Relaxed structures from a DFT study of C on Si's site next to a vacancy of Si in Si (Fd-3m)

They can include metastable forms, forms that only their symmetry keeps from distorting, and reference structures, such as a clean host or a free molecule. Many lattices were held, and may come from another functional. Learned potentials proposed many of the starting structures, and made any amorphous part.

A supercell with the defect (1 C and 214 Si atoms, charge -1, net moment 1 μB), relaxed in r2SCAN:
215
Lattice="16.3327 0 0 0 0 16.3327 0 -16.3327 0" pbc="T T T"
Si 0.674 -15.66 0.679
Si 6.103 -15.661 0.659
Si 11.565 -15.656 0.698
Si 3.392 -12.947 0.663
Si 8.842 -12.933 0.686
Si 14.287 -12.937 0.702
Si 0.676 -10.195 0.68
Si 6.123 -10.209 0.674
Si 11.571 -10.205 0.689
Si 3.402 -7.48 0.662
Si 8.851 -7.482 0.676
Si 14.297 -7.457 0.675
Si 0.679 -4.755 0.673
Si 6.127 -4.758 0.662
Si 11.583 -4.752 0.679
Si 3.397 -2.04 0.668
Si 8.851 -2.038 0.675
Si 14.295 -2.038 0.68
Si 4.757 -14.297 2.036
Si 2.035 -11.579 2.028
Si 7.484 -11.569 2.043
Si 4.764 -8.843 2.029
Si 10.211 -8.842 2.046
Si 2.043 -6.124 2.03
Si 7.494 -6.117 2.032
Si 4.77 -3.398 2.027
Si 15.658 -3.397 2.046
Si 2.041 -0.684 2.042
Si 7.493 -0.676 2.034
Si 10.208 -14.292 2.057
Si 15.653 -14.306 2.059
Si 12.93 -11.57 2.059
Si 15.651 -8.835 2.051
Si 12.941 -6.106 2.056
Si 10.242 -3.392 2.061
Si 12.941 -0.684 2.058
Si 3.398 -15.655 3.408
Si 8.869 -15.666 3.426
Si 14.304 -15.675 3.437
Si 0.68 -12.935 3.41
Si 6.129 -12.943 3.401
Si 11.579 -12.942 3.426
Si 3.409 -10.225 3.383
Si 8.854 -10.213 3.406
Si 14.299 -10.219 3.426
Si 0.691 -7.478 3.414
Si 6.137 -7.488 3.391
Si 11.581 -7.483 3.406
Si 3.414 -4.771 3.388
Si 8.865 -4.76 3.399
Si 14.312 -4.752 3.433
Si 0.691 -2.048 3.416
Si 6.137 -2.042 3.391
Si 11.632 -2.048 3.467
Si 2.046 -8.875 4.746
Si 2.04 -14.293 4.777
Si 7.493 -14.3 4.771
Si 12.944 -14.307 4.794
Si 4.772 -11.575 4.758
Si 10.214 -11.573 4.775
Si 15.647 -11.606 4.801
Si 7.499 -8.846 4.763
Si 12.937 -8.845 4.774
Si 4.776 -6.135 4.753
Si 10.233 -6.113 4.769
Si 15.671 -6.112 4.792
Si 2.059 -3.422 4.759
Si 7.501 -3.4 4.757
Si 4.776 -0.682 4.752
Si 10.259 -0.681 4.811
Si 15.68 -0.698 4.81
Si 13.042 -3.384 4.875
Si 6.12 -15.656 6.132
Si 8.865 -12.951 6.136
Si 3.403 -12.927 6.125
Si 0.681 -10.22 6.128
Si 6.146 -10.225 6.122
Si 11.581 -10.214 6.137
Si 3.432 -7.539 6.096
Si 8.866 -7.483 6.125
Si 14.303 -7.481 6.138
Si 6.141 -4.771 6.114
Si 11.601 -4.754 6.143
Si 3.422 -2.059 6.105
Si 8.86 -2.044 6.132
Si 0.688 -15.656 6.162
Si 11.654 -15.683 6.204
Si 14.306 -12.994 6.197
Si 0.732 -4.772 6.168
Si 14.485 -2.061 6.325
Si 2.079 -6.197 7.45
Si 2.09 -0.684 7.44
Si 4.752 -14.291 7.489
Si 10.232 -14.309 7.503
Si 2.037 -11.577 7.493
Si 7.502 -11.58 7.493
Si 12.932 -11.586 7.501
Si 4.782 -8.874 7.483
Si 15.653 -8.858 7.492
Si 10.227 -8.836 7.495
Si 7.499 -6.125 7.484
Si 12.974 -6.094 7.504
Si 4.772 -3.418 7.468
Si 10.227 -3.395 7.496
Si 7.488 -0.684 7.488
Si 15.642 -14.388 7.605
Si 13.065 -0.68 7.621
Si 15.978 -3.405 7.758
Si 3.367 -15.651 8.84
Si 6.119 -12.933 8.85
Si 3.401 -10.219 8.849
Si 0.681 -7.496 8.848
Si 6.112 -7.473 8.836
Si 3.359 -4.765 8.792
Si 8.854 -4.754 8.846
Si 6.11 -2.042 8.839
Si 8.85 -15.661 8.855
Si 0.674 -12.939 8.854
Si 11.569 -12.936 8.869
Si 8.847 -10.195 8.85
Si 14.288 -10.216 8.857
Si 11.592 -7.462 8.854
Si 14.359 -4.727 8.876
Si 11.597 -2.042 8.857
Si 14.447 -15.797 9.166
Si 1.768 -3.4 9.878
Si 1.923 -14.386 10.22
Si 7.47 -14.304 10.208
Si 12.942 -14.298 10.22
Si 4.727 -11.604 10.216
Si 10.195 -11.569 10.216
Si 15.641 -11.58 10.221
Si 2.037 -8.856 10.209
Si 12.921 -8.854 10.215
Si 7.475 -8.832 10.206
Si 15.634 -6.159 10.227
Si 4.733 -6.104 10.188
Si 10.244 -6.08 10.211
Si 7.48 -3.393 10.201
Si 13.045 -3.293 10.222
Si 4.717 -0.69 10.183
Si 10.223 -0.677 10.214
C 15.367 -0.389 10.495
Si 0.362 -15.795 11.416
Si 3.202 -2.057 11.375
Si 14.447 -1.732 11.413
Si 0.651 -4.723 11.499
Si 6.094 -4.746 11.548
Si 6.089 -15.667 11.559
Si 11.565 -15.635 11.588
Si 3.328 -12.99 11.557
Si 8.826 -12.932 11.573
Si 14.265 -12.921 11.595
Si 0.671 -10.213 11.574
Si 6.1 -10.213 11.562
Si 11.549 -10.202 11.579
Si 3.388 -7.473 11.557
Si 8.851 -7.454 11.56
Si 14.275 -7.505 11.586
Si 11.633 -4.693 11.556
Si 8.846 -2.035 11.564
Si 4.652 -3.38 12.82
Si 15.638 -3.292 12.816
Si 1.906 -0.68 12.796
Si 4.731 -14.3 12.919
Si 10.191 -14.286 12.938
Si 15.641 -14.295 12.92
Si 2.027 -11.58 12.932
Si 7.468 -11.564 12.928
Si 12.914 -11.553 12.946
Si 15.645 -8.853 12.942
Si 4.751 -8.836 12.921
Si 10.196 -8.826 12.931
Si 2.02 -6.088 12.886
Si 7.471 -6.103 12.917
Si 12.932 -6.102 12.925
Si 10.22 -3.386 12.923
Si 7.468 -0.679 12.918
Si 12.946 -0.675 12.913
Si 3.322 -15.679 14.206
Si 14.301 -4.692 14.225
Si 6.059 -2.04 14.228
Si 8.828 -15.651 14.294
Si 14.272 -15.635 14.294
Si 0.659 -12.932 14.293
Si 6.1 -12.933 14.283
Si 11.557 -12.928 14.303
Si 3.39 -10.205 14.28
Si 8.838 -10.202 14.289
Si 14.281 -10.203 14.311
Si 0.67 -7.458 14.268
Si 6.12 -7.477 14.279
Si 11.567 -7.466 14.29
Si 3.381 -4.748 14.26
Si 8.846 -4.749 14.276
Si 0.669 -2.038 14.265
Si 11.575 -2.02 14.283
Si 2.025 -14.306 15.629
Si 4.75 -11.565 15.647
Si 2.03 -8.831 15.634
Si 7.481 -8.839 15.648
Si 4.755 -6.108 15.627
Si 15.644 -6.079 15.616
Si 2.029 -3.39 15.635
Si 7.463 -3.387 15.618
Si 12.933 -3.386 15.638
Si 4.716 -0.673 15.603
Si 10.207 -0.673 15.65
Si 15.644 -0.674 15.639
Si 7.469 -14.286 15.651
Si 12.921 -14.289 15.669
Si 10.2 -11.562 15.658
Si 15.642 -11.57 15.668
Si 12.925 -8.828 15.662
Si 10.205 -6.108 15.652

A supercell with the defect (1 C and 62 Si atoms, charge -1, net moment 1 μB), relaxed in r2SCAN:
63
Lattice="10.8884 0 0 0 0 10.8885 0 -10.8885 0" pbc="T T T"
Si 5.811 -10.352 0.543
Si 8.708 -2.051 0.533
Si 3.548 -1.739 0.534
Si 6.108 -4.726 0.624
Si 0.651 -10.203 0.696
Si 3.368 -7.489 0.716
Si 8.785 -7.519 0.668
Si 0.71 -4.702 0.66
Si 4.762 -3.295 1.943
Si 7.372 -0.683 1.926
Si 10.175 -8.842 2.047
Si 7.464 -6.102 2.01
Si 10.166 -3.377 1.984
Si 2.05 -0.673 2.032
Si 4.752 -8.855 2.053
Si 2.029 -6.089 2.053
Si 8.788 -10.238 3.349
Si 3.387 -10.205 3.431
Si 0.678 -7.486 3.406
Si 6.121 -7.472 3.403
Si 8.851 -4.766 3.37
Si 3.423 -4.702 3.372
Si 0.684 -2.018 3.399
Si 6.129 -2.046 3.394
Si 7.473 -8.866 4.746
Si 7.498 -3.415 4.745
Si 2.036 -8.844 4.796
Si 4.756 -6.111 4.778
Si 10.216 -6.12 4.756
Si 2.101 -3.377 4.805
Si 4.78 -0.683 4.781
Si 10.207 -0.668 4.763
Si 8.88 -7.543 6.093
Si 0.716 -4.767 6.12
Si 6.172 -4.78 6.149
Si 8.863 -2.062 6.111
Si 0.733 -10.24 6.182
Si 6.134 -10.227 6.157
Si 3.419 -7.524 6.185
Si 3.551 -2.048 6.264
Si 10.226 -8.867 7.5
Si 7.519 -6.198 7.454
Si 2.075 -6.107 7.506
Si 10.231 -3.415 7.473
Si 7.517 -0.712 7.458
Si 4.751 -8.942 7.589
Si 2.156 -0.681 7.599
Si 5.013 -3.406 7.668
Si 8.814 -10.225 8.84
Si 8.824 -4.777 8.798
Si 0.689 -2.045 8.844
Si 0.68 -7.472 8.851
Si 6.122 -7.504 8.851
Si 3.457 -4.728 8.864
Si 3.541 -10.353 9.16
Si 7.302 -3.403 9.953
Si 2.031 -8.854 10.22
Si 7.383 -8.939 10.223
Si 4.744 -6.152 10.227
Si 10.192 -6.11 10.215
Si 2.139 -3.295 10.211
Si 10.19 -0.68 10.194
C 4.459 -0.373 10.513

A supercell with the defect (1 C and 62 Si atoms, charge -1, net moment 1 μB), relaxed in HSE06:
63
Lattice="10.8884 0 0 0 0 10.8885 0 -10.8885 0" pbc="T T T"
Si 5.803 -10.349 0.544
Si 8.679 -2.058 0.507
Si 3.549 -1.73 0.533
Si 6.096 -4.733 0.623
Si 0.648 -10.207 0.697
Si 3.359 -7.497 0.724
Si 8.785 -7.517 0.669
Si 0.705 -4.701 0.661
Si 4.756 -3.292 1.941
Si 7.366 -0.685 1.918
Si 10.175 -8.841 2.045
Si 7.463 -6.099 2.008
Si 10.152 -3.373 1.972
Si 2.052 -0.673 2.031
Si 4.751 -8.855 2.058
Si 2.027 -6.085 2.055
Si 8.788 -10.243 3.341
Si 3.386 -10.21 3.437
Si 0.678 -7.487 3.406
Si 6.117 -7.465 3.402
Si 8.85 -4.765 3.37
Si 3.422 -4.701 3.376
Si 0.687 -2.023 3.395
Si 6.128 -2.048 3.393
Si 7.476 -8.862 4.735
Si 7.496 -3.416 4.746
Si 2.039 -8.843 4.797
Si 4.757 -6.105 4.784
Si 10.219 -6.117 4.753
Si 2.112 -3.374 4.818
Si 4.781 -0.688 4.786
Si 10.215 -0.667 4.755
Si 6.128 -10.211 6.144
Si 8.885 -7.546 6.086
Si 0.717 -4.767 6.121
Si 8.872 -2.065 6.101
Si 0.74 -10.244 6.182
Si 3.418 -7.522 6.187
Si 6.178 -4.784 6.158
Si 3.576 -2.058 6.292
Si 7.525 -6.209 7.449
Si 7.554 -0.663 7.42
Si 10.236 -8.863 7.495
Si 2.078 -6.103 7.508
Si 10.229 -3.416 7.475
Si 4.747 -8.941 7.592
Si 2.164 -0.684 7.605
Si 5.06 -3.42 7.725
Si 8.827 -10.208 8.847
Si 8.815 -4.781 8.793
Si 0.689 -2.047 8.844
Si 0.68 -7.466 8.853
Si 6.121 -7.505 8.851
Si 3.457 -4.734 8.877
Si 3.54 -10.351 9.169
Si 7.247 -3.417 9.909
Si 2.027 -8.855 10.22
Si 7.38 -8.937 10.228
Si 4.737 -6.164 10.234
Si 10.187 -6.104 10.214
Si 2.14 -3.293 10.216
Si 10.186 -0.686 10.193
C 4.465 -0.374 10.508

A supercell with the defect (1 C and 62 Si atoms, charge -1, net moment 1 μB), relaxed in PBEsol:
63
Lattice="10.8884 0 0 0 0 10.8885 0 -10.8885 0" pbc="T T T"
Si 5.839 -10.338 0.542
Si 8.668 -2.051 0.479
Si 3.545 -1.758 0.538
Si 6.133 -4.708 0.593
Si 0.642 -10.209 0.686
Si 3.373 -7.477 0.712
Si 8.785 -7.517 0.654
Si 0.706 -4.694 0.653
Si 4.776 -3.3 1.942
Si 7.372 -0.692 1.93
Si 10.169 -8.838 2.044
Si 7.462 -6.094 2.001
Si 10.143 -3.364 1.962
Si 2.044 -0.663 2.039
Si 4.742 -8.841 2.065
Si 2.025 -6.076 2.057
Si 8.792 -10.242 3.348
Si 3.402 -10.214 3.443
Si 0.685 -7.489 3.4
Si 6.139 -7.47 3.41
Si 8.856 -4.764 3.364
Si 3.431 -4.695 3.374
Si 6.132 -2.053 3.407
Si 0.684 -2.024 3.401
Si 7.462 -8.89 4.763
Si 2.041 -8.843 4.8
Si 4.763 -6.097 4.788
Si 10.221 -6.119 4.751
Si 2.123 -3.367 4.828
Si 7.523 -3.403 4.757
Si 4.804 -0.678 4.809
Si 10.201 -0.678 4.77
Si 8.895 -7.558 6.077
Si 0.72 -4.766 6.116
Si 8.823 -2.006 6.149
Si 6.198 -10.284 6.216
Si 0.736 -10.245 6.178
Si 3.43 -7.522 6.185
Si 6.188 -4.761 6.165
Si 3.604 -2.057 6.308
Si 7.535 -6.207 7.438
Si 10.218 -3.4 7.448
Si 10.213 -8.888 7.507
Si 2.079 -6.102 7.506
Si 4.779 -8.942 7.575
Si 7.335 -0.925 7.648
Si 2.155 -0.691 7.601
Si 5.129 -3.367 7.783
Si 8.763 -10.278 8.774
Si 0.67 -7.468 8.834
Si 6.126 -7.492 8.848
Si 8.805 -4.752 8.78
Si 3.48 -4.719 8.842
Si 0.678 -2.049 8.842
Si 3.541 -10.335 9.134
Si 7.187 -3.345 9.825
Si 7.4 -8.942 10.194
Si 2.018 -8.838 10.23
Si 4.749 -6.14 10.225
Si 10.178 -6.091 10.207
Si 2.139 -3.301 10.197
Si 10.167 -0.671 10.17
C 4.437 -0.348 10.535

A supercell with the defect (1 C and 62 Si atoms, charge -1, net moment 1 μB), relaxed in RPBE:
63
Lattice="10.8884 0 0 0 0 10.8885 0 -10.8885 0" pbc="T T T"
Si 5.849 -10.334 0.545
Si 8.666 -2.05 0.481
Si 3.542 -1.767 0.542
Si 6.128 -4.712 0.596
Si 0.64 -10.21 0.685
Si 3.37 -7.478 0.714
Si 8.786 -7.515 0.653
Si 0.703 -4.697 0.653
Si 4.775 -3.305 1.947
Si 7.375 -0.692 1.935
Si 10.171 -8.837 2.042
Si 7.463 -6.094 2.002
Si 10.142 -3.365 1.961
Si 2.044 -0.662 2.039
Si 4.74 -8.843 2.064
Si 2.024 -6.076 2.058
Si 8.795 -10.239 3.35
Si 3.401 -10.215 3.445
Si 0.684 -7.489 3.4
Si 6.138 -7.47 3.408
Si 8.854 -4.762 3.365
Si 3.431 -4.697 3.377
Si 6.131 -2.052 3.407
Si 0.686 -2.028 3.398
Si 7.465 -8.886 4.763
Si 2.042 -8.842 4.798
Si 4.765 -6.097 4.789
Si 10.22 -6.118 4.75
Si 2.125 -3.367 4.829
Si 7.522 -3.401 4.759
Si 4.803 -0.679 4.81
Si 10.204 -0.678 4.767
Si 8.892 -7.551 6.08
Si 0.719 -4.764 6.116
Si 8.824 -2.002 6.148
Si 6.199 -10.281 6.212
Si 0.735 -10.243 6.176
Si 3.43 -7.52 6.183
Si 6.186 -4.758 6.167
Si 3.603 -2.056 6.31
Si 7.532 -6.202 7.441
Si 10.217 -3.399 7.448
Si 10.213 -8.886 7.505
Si 2.078 -6.102 7.505
Si 4.781 -8.94 7.571
Si 7.338 -0.918 7.644
Si 2.151 -0.692 7.598
Si 5.128 -3.367 7.789
Si 8.766 -10.276 8.774
Si 0.672 -7.469 8.835
Si 6.125 -7.493 8.848
Si 3.478 -4.722 8.845
Si 8.804 -4.749 8.783
Si 0.677 -2.05 8.843
Si 3.539 -10.333 9.125
Si 7.182 -3.347 9.83
Si 7.404 -8.94 10.192
Si 2.019 -8.841 10.232
Si 4.747 -6.144 10.226
Si 10.179 -6.092 10.205
Si 2.135 -3.306 10.198
Si 10.166 -0.672 10.17
C 4.448 -0.359 10.525
